Relaxed surfaces of RuTa3 (Fm-3m)

Miller indices refer to the conventional cell with roughly a = 6.4 Å. A slab's termination, or an adsorbate's site, needn't be the most stable one. Unless it was free, the lattice is the bulk crystal's, which may come from another functional.

A (110) slab (7 Ru and 21 Ta atoms), relaxed in r2SCAN:
28
Lattice="4.5466 0 0 0 6.4299 0 0 0 28.5399" pbc="T T F"
Ta 0 3.215 7.362
Ta 2.273 1.582 7.526
Ta 2.273 4.848 7.526
Ru 0 0 7.632
Ta 2.273 0 9.734
Ta 0 1.625 9.72
Ru 2.273 3.215 9.68
Ta 0 4.805 9.72
Ru 0 0 11.989
Ta 2.273 1.603 12.014
Ta 0 3.215 11.985
Ta 2.273 4.827 12.014
Ta 2.273 0 14.27
Ta 0 1.612 14.27
Ru 2.273 3.215 14.27
Ta 0 4.818 14.27
Ta 2.273 1.603 16.526
Ta 2.273 4.827 16.526
Ru 0 0 16.551
Ta 0 3.215 16.555
Ta 2.273 0 18.806
Ta 0 1.625 18.82
Ta 0 4.805 18.82
Ru 2.273 3.215 18.86
Ru 0 0 20.908
Ta 2.273 1.582 21.014
Ta 2.273 4.848 21.014
Ta 0 3.215 21.178

A (331) slab (14 Ru and 42 Ta atoms), relaxed in r2SCAN:
56
Lattice="4.5466 0 0 0 19.8183 0 0 0 25.2258" pbc="T T F"
Ru 0 19.539 7.789
Ta 2.273 18.14 7.879
Ta 0 8.19 8.059
Ta 0 16.57 8.123
Ta 2.273 6.693 8.204
Ta 0 5.163 8.644
Ta 2.273 15.063 8.66
Ru 2.273 3.644 9.095
Ru 0 13.588 9.134
Ta 0 2.131 9.228
Ta 2.273 12.077 9.351
Ta 2.273 0.547 9.519
Ta 0 10.482 9.585
Ta 2.273 8.921 9.959
Ta 0 18.739 10.054
Ru 2.273 17.207 10.343
Ru 0 7.305 10.404
Ta 2.273 5.774 10.773
Ta 0 15.667 10.785
Ta 0 4.184 11.142
Ta 2.273 14.111 11.194
Ta 2.273 2.592 11.46
Ta 0 12.513 11.529
Ru 0 1.063 11.789
Ru 2.273 10.987 11.846
Ta 0 9.398 12.183
Ta 2.273 19.304 12.173
Ta 2.273 7.823 12.613
Ta 0 17.732 12.613
Ta 0 6.248 13.043
Ta 2.273 16.16 13.053
Ru 2.273 4.659 13.38
Ru 0 14.583 13.437
Ta 0 3.133 13.697
Ta 2.273 13.054 13.765
Ta 2.273 1.535 14.031
Ta 0 11.462 14.084
Ta 0 19.797 14.44
Ta 2.273 9.872 14.452
Ru 0 8.341 14.822
Ru 2.273 18.258 14.882
Ta 0 16.725 15.171
Ta 2.273 6.725 15.267
Ta 0 5.164 15.641
Ta 2.273 15.099 15.707
Ta 2.273 3.569 15.874
Ta 0 13.515 15.997
Ru 0 2.058 16.091
Ru 2.273 12.002 16.13
Ta 2.273 0.583 16.566
Ta 0 10.483 16.582
Ta 2.273 8.953 17.022
Ta 0 18.894 17.103
Ta 0 7.456 17.166
Ta 2.273 17.324 17.347
Ru 0 15.925 17.437

A (111) slab (4 Ru and 12 Ta atoms), relaxed in r2SCAN with the first 6 atoms held:
16
Lattice="4.5466 0 0 -2.2733 3.9375 0 0 0 28.8211" pbc="T T F"
Ta 2.273 1.312 12.09
Ta 0 0 13.018
Ta 0 2.625 13.947
Ru 2.273 1.312 14.875
Ta 0 0 15.803
Ta 0 2.625 16.731
Ru 0 0 7.855
Ta 0 2.625 8.32
Ta 2.273 1.312 9.154
Ta 0 0 10.279
Ru 0 2.625 11.07
Ta 2.273 1.312 17.681
Ru 0 0 18.585
Ta 0 2.625 19.553
Ta 2.273 1.312 20.437
Ta 0 0 21.104

A (211) slab (8 Ru and 24 Ta atoms), relaxed in r2SCAN:
32
Lattice="4.5466 0 0 0 11.1369 0 0 0 24.0875" pbc="T T F"
Ta 0 5.714 7.444
Ta 0 2.961 7.605
Ta 0 8.395 7.648
Ru 0 0.052 7.765
Ta 2.273 1.88 8.679
Ta 2.273 4.687 8.735
Ta 2.273 10.186 8.74
Ru 2.273 7.453 8.774
Ru 0 3.709 10.033
Ta 0 0.95 10.083
Ta 0 6.435 10.081
Ta 0 9.242 10.091
Ru 2.273 0.004 11.336
Ta 2.273 2.777 11.342
Ta 2.273 5.542 11.374
Ta 2.273 8.327 11.38
Ta 0 1.883 12.713
Ta 0 4.648 12.746
Ta 0 10.234 12.707
Ru 0 7.421 12.751
Ta 2.273 0.99 14.006
Ta 2.273 6.475 14.005
Ta 2.273 9.319 13.996
Ru 2.273 3.715 14.055
Ta 0 8.376 15.347
Ru 0 11.109 15.313
Ta 0 2.738 15.352
Ta 0 5.545 15.408
Ru 2.273 7.372 16.322
Ta 2.273 10.166 16.44
Ta 2.273 4.464 16.483
Ta 2.273 1.71 16.644
